Relaxed structures: I4/mmm Ca4Bi2O(001) on P63mc ZnO(10-10)

3 cells of Ca4Bi2O(001) on 4 of ZnO(10-10), with [1-10] along [1-210]; the film is strained by +3.9% and −3.2% in the plane and +0.1% along its normal. The learned potential PET-MAD placed the film on the substrate, for up to three pairs of terminations. DFT then relaxed up to 6 Å on each side of the interface, with the rest of the substrate held and the rest of the film rigid, and the same atoms of each slab alone.

The strained slab of I4/mmm Ca4Bi2O(001) alone (18 Bi, 36 Ca and 9 O atoms), relaxed in r2SCAN+rVV10:
63
Lattice="-6.4641 0 0 -3.232 -10.4037 0 0 0 34.56" pbc="T T F"
Ca -4.85 -10.092 6.499
Ca -8.082 -6.624 6.499
Ca -4.85 -3.156 6.499
Bi -8.082 -10.092 6.677
Bi -4.85 -6.624 6.677
Bi -1.618 -3.156 6.677
O -4.85 -10.092 8.969
Ca -6.466 -8.358 9.023
Ca -3.234 -8.358 9.023
O -8.082 -6.624 8.969
Ca -6.466 -4.89 9.023
Ca -3.234 -4.89 9.023
O -4.85 -3.156 8.969
Ca -6.466 -1.422 9.023
Ca -3.234 -1.422 9.023
Bi -8.081 -10.091 11.35
Bi -4.849 -6.624 11.35
Bi -1.617 -3.156 11.35
Ca -4.851 -10.092 11.727
Ca -8.082 -6.624 11.727
Ca -4.851 -3.156 11.727
Ca -8.084 -10.091 14.586
Ca -4.852 -6.623 14.586
Ca -1.62 -3.155 14.586
Bi -4.852 -10.091 14.965
Bi -8.084 -6.623 14.965
Bi -4.852 -3.155 14.965
O -8.084 -10.089 17.279
Ca -6.466 -8.357 17.279
Ca -3.236 -8.357 17.279
O -4.852 -6.621 17.279
Ca -6.468 -4.889 17.279
Ca -3.234 -4.889 17.279
O -1.62 -3.153 17.279
Ca -6.466 -1.421 17.279
Ca -3.236 -1.421 17.279
Bi -4.849 -10.091 19.594
Bi -8.081 -6.624 19.594
Bi -4.849 -3.156 19.594
Ca -8.082 -10.092 19.971
Ca -4.851 -6.624 19.971
Ca -1.619 -3.156 19.971
Ca -4.852 -10.091 22.83
Ca -8.084 -6.623 22.83
Ca -4.852 -3.155 22.83
Bi -8.084 -10.091 23.209
Bi -4.852 -6.623 23.209
Bi -1.619 -3.155 23.209
Ca -6.467 -8.358 25.522
Ca -3.236 -8.358 25.523
Ca -6.468 -4.89 25.523
Ca -3.235 -4.89 25.522
Ca -6.467 -1.422 25.522
Ca -3.236 -1.422 25.523
O -4.852 -10.091 25.589
O -8.084 -6.623 25.589
O -4.852 -3.155 25.589
Bi -8.084 -10.092 27.9
Bi -4.851 -6.624 27.9
Bi -1.619 -3.156 27.9
Ca -4.851 -10.092 28.041
Ca -8.083 -6.625 28.041
Ca -4.851 -3.157 28.041
